Relaxed structures: Pbam Y4C5(110) on P42/mnm MgF2(110)

2 cells of Y4C5(110) on 5 of MgF2(110), with [001] along [1-11]; the film is strained by +2.4% and −3.9% in the plane and +0.6% along its normal. The learned potential PET-MAD placed the film on the substrate, for up to three pairs of terminations. DFT then relaxed up to 6 Å on each side of the interface, with the rest of the substrate held and the rest of the film rigid, and the same atoms of each slab alone.

The interface (40 C, 120 F, 60 Mg and 32 Y atoms), relaxed in r2SCAN+rVV10:
252
Lattice="3.0267 6.4861 0 -12.1067 6.4861 0 0 0 44.8" pbc="T T F"
F -0.003 0.006 7.269
F -9.083 6.492 7.269
F -6.056 6.492 7.269
F -3.029 6.492 7.269
F -0.003 6.492 7.269
Mg -10.595 6.487 8.419
Mg -7.568 6.487 8.419
Mg -4.542 6.487 8.419
Mg -1.515 6.487 8.419
Mg 1.512 6.487 8.419
F -1.512 2.018 8.467
F -7.565 4.469 8.456
F -4.538 4.469 8.456
F -1.511 4.469 8.456
F 1.515 4.469 8.456
F -10.592 8.504 8.467
F -7.565 8.504 8.467
F -4.538 8.503 8.467
F -1.512 8.504 8.467
F -7.565 10.955 8.456
Mg -6.052 3.244 8.674
Mg -3.025 3.243 8.674
Mg 0.002 3.244 8.674
Mg -9.078 9.73 8.674
Mg -6.052 9.73 8.674
F -9.082 6.482 9.825
F -6.055 6.482 9.825
F -3.029 6.482 9.825
F -0.002 6.482 9.825
F 3.025 6.482 9.825
F -6.053 3.248 10.581
F -3.027 3.248 10.581
F 0 3.248 10.581
F -9.08 9.734 10.581
F -6.053 9.734 10.581
Mg 0 0 11.798
F -1.513 1.288 11.831
F -7.566 5.201 11.836
F -4.539 5.201 11.836
F -1.513 5.201 11.836
F 1.514 5.201 11.836
Mg -9.08 6.486 11.798
Mg -6.053 6.486 11.798
Mg -3.026 6.486 11.798
Mg 0 6.486 11.798
F -10.593 7.774 11.831
F -7.566 7.774 11.831
F -4.54 7.774 11.831
F -1.513 7.774 11.831
F -7.566 11.687 11.836
Mg -4.54 3.245 11.878
Mg -1.513 3.245 11.878
Mg 1.513 3.245 11.878
Mg -7.567 9.731 11.878
Mg -4.54 9.731 11.878
F -6.053 3.243 13.129
F -3.027 3.243 13.129
F 0 3.243 13.129
F -9.08 9.729 13.129
F -6.053 9.729 13.129
F 0 0 13.813
F -9.08 6.486 13.813
F -6.053 6.486 13.813
F -3.027 6.486 13.813
F 0 6.486 13.813
F -1.513 1.963 15.092
Mg -6.053 3.243 15.092
Mg -3.027 3.243 15.092
Mg 0 3.243 15.092
F -7.567 4.523 15.092
F -4.54 4.523 15.092
F -1.513 4.523 15.092
F 1.513 4.523 15.092
Mg -10.593 6.486 15.092
Mg -7.567 6.486 15.092
Mg -4.54 6.486 15.092
Mg -1.513 6.486 15.092
Mg 1.513 6.486 15.092
F -10.593 8.45 15.092
F -7.567 8.45 15.092
F -4.54 8.45 15.092
F -1.513 8.45 15.092
Mg -9.08 9.729 15.092
Mg -6.053 9.729 15.092
F -7.567 11.009 15.092
F 0 0 16.372
F -9.08 6.486 16.372
F -6.053 6.486 16.372
F -3.027 6.486 16.372
F 0 6.486 16.372
F -6.053 3.243 17.056
F -3.027 3.243 17.056
F 0 3.243 17.056
F -9.08 9.729 17.056
F -6.053 9.729 17.056
Mg 0 0 18.335
F -1.513 1.28 18.335
Mg -4.54 3.243 18.335
Mg -1.513 3.243 18.335
Mg 1.513 3.243 18.335
F -7.567 5.206 18.335
F -4.54 5.206 18.335
F -1.513 5.206 18.335
F 1.513 5.206 18.335
Mg -9.08 6.486 18.335
Mg -6.053 6.486 18.335
Mg -3.027 6.486 18.335
Mg 0 6.486 18.335
F -10.593 7.766 18.335
F -7.567 7.766 18.335
F -4.54 7.766 18.335
F -1.513 7.766 18.335
Mg -7.567 9.729 18.335
Mg -4.54 9.729 18.335
F -7.567 11.692 18.335
F -6.053 3.243 19.615
F -3.027 3.243 19.615
F 0 3.243 19.615
F -9.08 9.729 19.615
F -6.053 9.729 19.615
F 0 0 20.299
F -9.08 6.486 20.299
F -6.053 6.486 20.299
F -3.027 6.486 20.299
F 0 6.486 20.299
Mg -3.038 3.239 21.538
F -4.552 4.528 21.55
Mg -1.519 6.478 21.535
F -1.514 1.966 21.589
Mg 0.016 3.238 21.58
Mg -6.057 3.251 21.587
F -7.571 4.522 21.622
F -1.513 4.514 21.573
F 1.525 4.521 21.599
Mg -10.587 6.484 21.608
Mg -7.56 6.489 21.624
Mg -4.561 6.489 21.581
Mg 1.533 6.482 21.579
F -10.579 8.449 21.605
F -7.564 8.448 21.627
F -1.535 8.444 21.569
F -4.542 8.454 21.616
Mg -6.064 9.732 21.623
F -7.568 11.004 21.62
Mg -9.076 9.728 21.682
F -3.03 6.449 22.823
F -0.023 6.501 22.807
F -9.067 6.486 22.889
F -6.024 6.478 22.94
F -9.081 12.962 22.875
F -3.1 3.253 23.467
F 0.016 3.273 23.541
F -6.023 3.298 23.577
F -6.065 9.697 23.635
F -9.075 9.721 23.734
F -1.489 1.254 24.737
Mg -1.573 3.223 24.673
Mg -3.018 6.439 24.734
Mg 0.013 6.475 24.712
F -10.603 7.791 24.733
F -7.545 11.656 24.743
Mg -4.512 3.198 24.845
F -1.526 5.198 24.769
F 1.527 5.184 24.779
F -1.57 7.73 24.846
F -4.415 7.815 24.814
Mg -4.524 9.793 24.821
F -7.598 5.247 24.886
Mg -9.126 6.513 24.883
F -7.597 7.782 24.879
Mg -9.049 12.943 24.897
Mg 1.44 3.231 24.979
F -4.497 5.19 24.996
Mg -6.049 6.569 25.001
Mg -7.531 9.733 25.057
F -2.973 3.095 25.987
F -0.294 3.204 26.103
F -6.023 3.351 26.206
F -5.855 9.789 26.316
F 0.176 6.449 26.582
C -8.858 9.54 26.956
C -10.405 6.242 27.243
C -11.581 6.743 27.191
C -9.978 10.062 27.235
Y -1.705 1.436 27.895
Y -0.147 4.665 27.953
Y -4.988 5.151 27.952
Y -3.492 8.368 27.984
Y -8.489 4.993 28.395
C -2.304 5.747 28.382
Y -6.893 8.2 28.365
C -3.789 2.449 28.544
Y -10.506 8.219 29.038
C -4.791 3.038 29.144
C -3.27 6.272 29.129
Y -8.999 11.482 29.061
C -5.045 9.248 29.525
C -0.469 2.816 29.564
C -6.559 5.997 29.566
C 1.043 6.071 29.586
C -9.889 5.799 30.092
C -8.359 9.017 30.06
Y -2.641 3.916 30.194
Y -1.147 7.138 30.22
Y -6.281 3.87 30.812
Y -4.746 7.091 30.814
C -10.822 6.33 30.899
C -9.297 9.555 30.859
Y -0.936 1.062 31.239
Y 0.599 4.291 31.25
Y -8.113 6.868 31.313
Y -6.617 10.109 31.312
C -3.051 2.121 31.821
C -1.518 5.336 31.825
C -4.205 2.685 32.157
C -2.668 5.9 32.179
C -7.577 4.591 32.868
C -6.064 7.834 32.868
C -8.736 5.166 33.196
C -7.223 8.409 33.196
Y -2.191 3.674 33.643
Y -0.678 6.917 33.643
Y -10.839 6.236 33.713
Y -9.326 9.479 33.713
C -0.985 0.999 34.009
C 0.528 4.242 34.009
Y -5.555 3.415 34.224
Y -4.042 6.658 34.224
Y -7.608 6.597 34.849
Y -6.095 9.84 34.849
C -1.882 1.503 34.856
C -0.369 4.747 34.856
C -9.763 7.708 35.443
C -8.25 10.951 35.443
C -3.731 4.488 35.495
C -2.218 7.731 35.495
Y 0.216 2.363 35.938
C -7.014 4.218 35.944
Y 1.729 5.606 35.938
C -5.501 7.461 35.944
Y -3.315 2.272 36.59
C -8.014 4.78 36.634
Y -1.802 5.515 36.59
C -6.5 8.023 36.634
Y -10.144 5.917 37.002
Y -8.63 9.16 37.002
Y -5.303 5.349 37.098
Y -3.789 8.592 37.098
C -1.328 1.115 37.605
C 0.186 4.358 37.605
C -0.193 0.557 37.664
C 1.32 3.8 37.664

The strained slab of Pbam Y4C5(110) alone (40 C and 32 Y atoms), relaxed in r2SCAN+rVV10:
72
Lattice="3.0267 6.4861 0 -12.1067 6.4861 0 0 0 24" pbc="T T F"
C -11.701 6.735 6.799
C -10.188 9.978 6.799
C -10.576 6.163 6.857
C -9.062 9.406 6.856
Y -5.099 5.212 7.425
Y -3.586 8.455 7.425
Y -1.72 1.352 7.502
Y -0.207 4.595 7.502
C -3.837 2.492 7.863
Y -8.593 5.012 7.928
C -2.323 5.735 7.863
Y -7.08 8.255 7.928
C -4.845 3.069 8.507
C -3.332 6.312 8.507
Y -10.59 8.166 8.573
Y -9.077 11.409 8.573
C -6.632 6.028 8.996
C -5.119 9.271 8.996
C -0.576 2.799 9.05
C 0.937 6.042 9.05
Y -2.743 3.919 9.64
Y -1.23 7.162 9.64
C -9.996 5.775 9.667
C -8.483 9.018 9.667
Y -6.327 3.877 10.27
Y -4.813 7.12 10.27
C -10.917 6.283 10.496
C -9.404 9.526 10.496
Y -1.034 1.038 10.79
Y 0.479 4.281 10.79
Y -8.193 6.855 10.837
Y -6.68 10.098 10.837
C -3.144 2.117 11.299
C -1.631 5.36 11.299
C -4.302 2.692 11.602
C -2.788 5.934 11.602
C -7.665 4.592 12.355
C -6.151 7.835 12.355
C -8.824 5.167 12.683
C -7.311 8.41 12.683
Y -2.279 3.675 13.13
Y -0.765 6.918 13.13
Y -10.927 6.237 13.2
Y -9.414 9.48 13.2
C -1.073 1 13.496
C 0.441 4.243 13.496
Y -5.643 3.416 13.711
Y -4.13 6.659 13.711
C -1.97 1.505 14.343
C -0.457 4.748 14.343
Y -7.696 6.599 14.336
Y -6.182 9.842 14.336
C -9.851 7.71 14.93
C -8.338 10.953 14.93
C -3.819 4.489 14.982
C -2.305 7.732 14.982
Y 0.129 2.364 15.425
C -7.102 4.22 15.431
Y 1.642 5.607 15.425
C -5.588 7.463 15.431
Y -3.403 2.273 16.077
C -8.101 4.781 16.121
Y -1.889 5.516 16.077
C -6.588 8.024 16.121
Y -10.231 5.918 16.489
Y -8.718 9.161 16.489
Y -5.39 5.35 16.585
Y -3.877 8.593 16.585
C -1.415 1.117 17.092
C 0.098 4.36 17.092
C -0.28 0.558 17.152
C 1.233 3.801 17.152
